Relaxed surfaces of CrMg7Sn4N12 (Pmn21)

Miller indices refer to the conventional cell with roughly a = 6.8 Å, b = 17.5 Å, c = 5.4 Å. A slab's termination, or an adsorbate's site, needn't be the most stable one. Unless it was free, the lattice is the bulk crystal's, which may come from another functional.

A (010) slab (2 Cr, 14 Mg, 24 N and 8 Sn atoms), relaxed in r2SCAN with the first 16 atoms held:
48
Lattice="5.3815 0 0 0 6.7328 0 0 0 29.9112" pbc="T T F"
Mg 2.694 1.639 12.659
N 4.779 1.689 12.682
N 4.779 5.044 12.682
Mg 2.694 5.094 12.659
Sn 0.022 0 13.697
Sn 0.027 3.366 13.694
N 2.097 3.366 13.683
N 2.082 0 13.753
Sn 2.715 0 15.707
N 4.779 0 15.663
Sn 2.717 3.366 15.666
N 4.783 3.366 15.661
Mg 0.007 1.681 16.711
N 2.092 1.694 16.708
N 2.092 5.039 16.708
Mg 0.007 5.051 16.711
N 4.759 1.925 7.276
N 4.759 4.808 7.276
Mg 2.747 1.75 7.42
Mg 2.747 4.983 7.42
Mg 5.345 0 7.944
N 1.745 3.366 7.986
Cr 5.343 3.366 7.991
N 2.063 0 8.171
N 4.767 3.366 9.697
N 4.359 0 9.838
Cr 2.647 0 9.861
Mg 2.642 3.366 9.875
N 2.081 1.454 10.655
Mg 5.318 1.652 10.675
Mg 5.318 5.081 10.675
N 2.081 5.279 10.655
Mg 2.696 1.688 18.708
N 4.779 1.683 18.703
Mg 2.696 5.045 18.708
N 4.779 5.049 18.703
Sn 0.041 0 19.701
N 2.099 0 19.745
Sn 0.041 3.366 19.703
N 2.097 3.366 19.753
N 4.769 0 21.688
N 4.769 3.366 21.689
Sn 2.693 0 21.759
Sn 2.693 3.366 21.764
Mg 0.094 1.683 22.54
Mg 0.094 5.05 22.54
N 2.082 1.682 22.732
N 2.082 5.051 22.732

A (010) slab (2 Cr, 14 Mg, 24 N and 8 Sn atoms), relaxed in r2SCAN:
48
Lattice="5.3815 0 0 0 6.7328 0 0 0 29.8955" pbc="T T F"
N 4.769 1.67 7.177
N 4.769 5.063 7.177
Mg 2.781 1.678 7.366
Mg 2.781 5.054 7.366
Sn 5.379 3.366 8.121
N 2.075 0 8.225
Sn 5.38 0 8.172
N 2.072 3.366 8.207
N 4.776 3.366 10.119
Sn 2.729 0 10.209
N 4.79 0 10.202
Sn 2.725 3.366 10.196
N 2.08 1.681 11.193
Mg 5.378 1.729 11.206
Mg 5.378 5.004 11.206
N 2.08 5.052 11.193
Mg 2.635 1.722 13.192
N 4.767 1.904 13.216
N 4.767 4.829 13.216
Mg 2.635 5.011 13.192
Mg 5.314 0 14.043
N 1.681 3.366 14.011
Cr 5.335 3.366 14.015
N 2.067 0 14.227
N 4.758 3.366 15.668
Cr 2.644 0 15.88
N 4.371 0 15.885
Mg 2.623 3.366 15.853
N 2.076 1.463 16.68
Mg 5.326 1.644 16.704
Mg 5.326 5.088 16.704
N 2.076 5.27 16.68
Mg 2.687 1.638 18.69
N 4.771 1.686 18.702
N 4.771 5.047 18.702
Mg 2.687 5.095 18.69
Sn 0.034 0 19.699
Sn 0.039 3.366 19.687
N 2.1 3.366 19.694
N 2.085 0 19.777
N 4.763 0 21.688
Sn 2.69 3.366 21.724
N 4.765 3.366 21.671
Sn 2.688 0 21.774
Mg 0.09 1.688 22.53
Mg 0.09 5.045 22.53
N 2.078 1.697 22.719
N 2.078 5.036 22.719

A (120) slab (4 Cr, 28 Mg, 48 N and 16 Sn atoms), relaxed in r2SCAN:
96
Lattice="5.3815 0 0 0 22.1311 0 0 0 25.2454" pbc="T T F"
N 2.081 15.679 7.144
Sn 0.108 15.752 7.348
N 2.049 12.17 7.54
Mg 0.09 12.236 7.822
Mg 2.766 17.409 7.932
N 4.771 17.559 7.874
Sn 2.651 13.943 8.178
N 4.73 14.095 8.207
N 2.023 8.795 8.392
Mg 0.027 9.046 8.509
Mg 0.035 5.899 8.7
N 2.029 6.026 8.74
Mg 2.636 10.73 8.812
N 2.1 2.391 8.917
Sn 0.129 2.389 9.097
N 4.715 10.841 9.103
Cr 2.627 7.518 9.308
N 4.424 7.506 9.28
N 2.061 21.011 9.289
Mg 0.09 21.03 9.431
N 4.762 4.201 9.598
Mg 2.691 4.277 9.572
N 2.086 17.683 9.826
Sn 2.659 0.652 9.934
Sn 0.026 17.713 9.855
N 4.744 0.749 9.968
N 2.089 14.271 10.215
Mg 5.378 14.223 10.269
Mg 2.685 19.553 10.516
N 4.762 19.51 10.587
N 1.648 11.033 10.703
Cr 5.322 11.052 10.763
N 2.077 7.76 11.005
Sn 2.716 16.065 10.956
N 4.785 16.091 10.982
Mg 5.34 7.822 11.14
N 4.76 12.584 11.401
Mg 2.629 12.691 11.453
Sn 0.034 4.44 11.614
N 2.086 4.382 11.573
Mg 2.613 9.575 11.828
N 4.758 9.739 11.764
Mg 0.006 0.959 12.039
N 2.093 0.974 11.962
N 4.767 6.239 12.338
Mg 2.681 6.251 12.253
Sn 0.022 19.747 12.548
N 2.089 19.705 12.549
Sn 2.713 2.783 12.698
N 4.78 2.825 12.697
N 2.076 16.291 12.908
Mg 5.372 16.279 12.993
Mg 2.697 21.572 13.206
N 4.784 21.557 13.284
Mg 5.304 12.956 13.417
N 2.067 12.792 13.481
Sn 2.725 18.091 13.631
N 4.777 18.149 13.673
Mg 5.319 9.839 13.792
N 2.069 9.947 13.844
Mg 2.649 14.708 14.105
N 4.768 14.771 14.241
N 2.094 6.439 14.264
Sn 0.025 6.466 14.29
Cr 2.631 11.479 14.482
N 4.339 11.498 14.543
N 2.071 3.021 14.658
Mg 5.376 2.978 14.729
Mg 2.688 8.308 14.977
N 4.78 8.26 15.03
N 2.053 21.781 15.277
Sn 5.35 21.878 15.311
Sn 2.717 4.818 15.391
N 4.777 4.848 15.419
N 2.071 18.33 15.648
Mg 0 18.254 15.674
Mg 2.781 1.501 15.814
Cr 5.318 15.013 15.938
N 4.752 1.52 15.956
N 1.733 15.025 15.966
N 2.025 11.69 16.142
Sn 2.82 20.141 16.149
N 4.79 20.139 16.328
Mg 5.327 11.801 16.433
N 4.72 16.505 16.506
Mg 2.726 16.632 16.545
Mg 2.718 13.485 16.736
N 4.713 13.735 16.854
N 2.039 8.435 17.039
Sn 5.342 8.587 17.068
Mg 0.075 5.122 17.313
N 2.081 4.971 17.371
Mg 2.781 10.294 17.423
N 4.739 10.361 17.705
Sn 2.799 6.779 17.897
N 4.772 6.852 18.101

A (130) slab (6 Cr, 42 Mg, 72 N and 24 Sn atoms), relaxed in r2SCAN:
144
Lattice="5.3815 0 0 0 26.7663 0 0 0 26.9966" pbc="T T F"
N 2.086 23.746 7.148
N 2.079 14.497 7.173
Sn 0.116 23.852 7.347
Sn 0.11 14.6 7.406
N 4.771 16.485 7.453
N 4.779 25.728 7.522
Mg 2.768 16.35 7.565
Mg 2.782 25.566 7.638
N 2.02 5.731 7.698
Mg 0.026 6.016 7.777
Mg 2.699 7.603 8.092
N 4.7 7.864 8.126
N 2.062 20.384 8.207
Mg 0.089 20.425 8.328
N 2.059 11.179 8.426
Mg 0.076 11.165 8.534
Sn 2.66 22.243 8.496
N 4.749 22.357 8.479
Mg 0.026 2.921 8.618
N 2.034 3.051 8.6
Sn 2.66 13.052 8.577
N 4.75 13.132 8.582
N 4.415 4.627 8.823
Cr 2.625 4.63 8.861
N 2.089 17.112 9.328
Sn 0.025 17.159 9.319
Sn 0.036 26.304 9.421
N 2.103 26.298 9.411
Mg 2.683 19.101 9.626
N 1.654 8.295 9.654
Cr 5.304 8.335 9.667
N 4.767 19.078 9.692
N 4.772 1.432 9.833
Mg 2.692 1.515 9.813
N 4.746 9.951 10.023
Mg 2.629 10.08 10.006
N 2.103 22.995 10.413
N 2.087 5.176 10.479
N 2.091 13.845 10.458
Mg 0.012 22.956 10.465
Mg 5.32 5.265 10.619
Mg 5.381 13.838 10.567
Sn 2.708 15.772 10.807
N 4.777 15.822 10.755
N 4.794 24.924 10.836
N 4.729 7.229 10.914
Sn 2.717 24.906 10.86
Mg 2.607 7.12 11.066
Sn 0.032 19.66 11.581
N 2.094 19.661 11.575
Sn 0.024 1.998 11.747
N 2.083 1.954 11.749
Mg 5.32 10.743 11.856
Mg 2.688 21.627 11.89
N 4.783 21.615 11.916
Mg 2.681 3.932 12.026
N 2.073 10.605 11.979
N 4.772 3.921 12.096
Mg 2.634 12.616 12.05
N 4.747 12.729 12.202
N 2.084 16.42 12.673
Mg 5.379 16.357 12.67
Mg 5.323 7.78 12.825
Mg 0.008 25.481 12.766
N 2.096 25.482 12.752
N 2.059 7.917 12.932
Sn 2.715 18.34 13.027
N 4.785 18.341 13.042
Sn 2.713 0.643 13.195
N 4.781 0.655 13.179
Cr 2.64 9.551 13.235
N 4.363 9.55 13.255
N 1.673 13.313 13.741
Cr 5.331 13.312 13.762
Sn 0.022 22.22 13.802
N 2.09 22.208 13.818
Sn 0.025 4.523 13.969
N 2.094 4.522 13.955
N 4.75 14.946 14.065
Mg 2.632 15.083 14.171
Mg 2.699 24.148 14.23
N 4.787 24.148 14.245
N 4.775 6.443 14.323
Mg 2.688 6.506 14.326
N 2.057 10.134 14.794
Mg 5.325 10.247 14.946
N 2.081 18.942 14.9
N 4.764 12.258 15.017
Mg 5.371 18.931 14.971
N 2.093 1.248 15.08
Mg 5.378 1.236 15.106
Mg 2.63 12.12 15.141
N 4.773 20.909 15.248
Sn 2.715 20.865 15.25
Sn 2.723 3.203 15.416
N 4.784 3.202 15.422
Mg 5.298 15.742 15.931
N 2.039 15.634 16.082
Sn 0.026 24.723 16.137
N 2.087 7.04 16.241
Sn 0.017 7.091 16.189
N 2.103 24.705 16.161
Mg 2.69 9.025 16.43
Mg 2.629 17.597 16.378
N 4.782 9.018 16.539
N 4.777 17.687 16.517
Mg 2.702 26.673 16.532
N 4.794 26.634 16.584
Mg 5.32 12.783 16.991
N 2.055 12.912 16.973
Mg 0.001 21.348 17.184
N 2.081 21.431 17.163
N 2.076 3.785 17.304
Cr 2.613 14.528 17.329
N 4.345 14.568 17.343
Mg 5.374 3.762 17.37
Sn 2.727 23.325 17.576
N 4.793 23.331 17.586
Sn 2.716 5.704 17.677
N 4.78 5.751 17.669
Cr 5.316 18.233 18.135
N 1.724 18.236 18.173
N 2.06 9.731 18.414
Sn 5.351 9.811 18.42
N 4.725 19.812 18.397
Mg 2.717 19.942 18.379
N 2.058 0.506 18.518
Sn 5.351 0.62 18.501
Mg 2.767 11.698 18.463
N 4.75 11.684 18.57
Mg 2.78 2.438 18.669
N 4.752 2.479 18.79
N 2.009 14.999 18.871
Mg 0.008 15.26 18.905
Mg 2.717 16.847 19.22
N 4.711 17.132 19.299
Mg 0.077 6.513 19.432
Mg 0.091 24.063 19.359
N 2.08 6.378 19.544
N 2.088 23.901 19.475
Sn 2.801 8.263 19.591
Sn 2.807 25.777 19.65
N 4.77 8.366 19.823
N 4.777 25.883 19.849
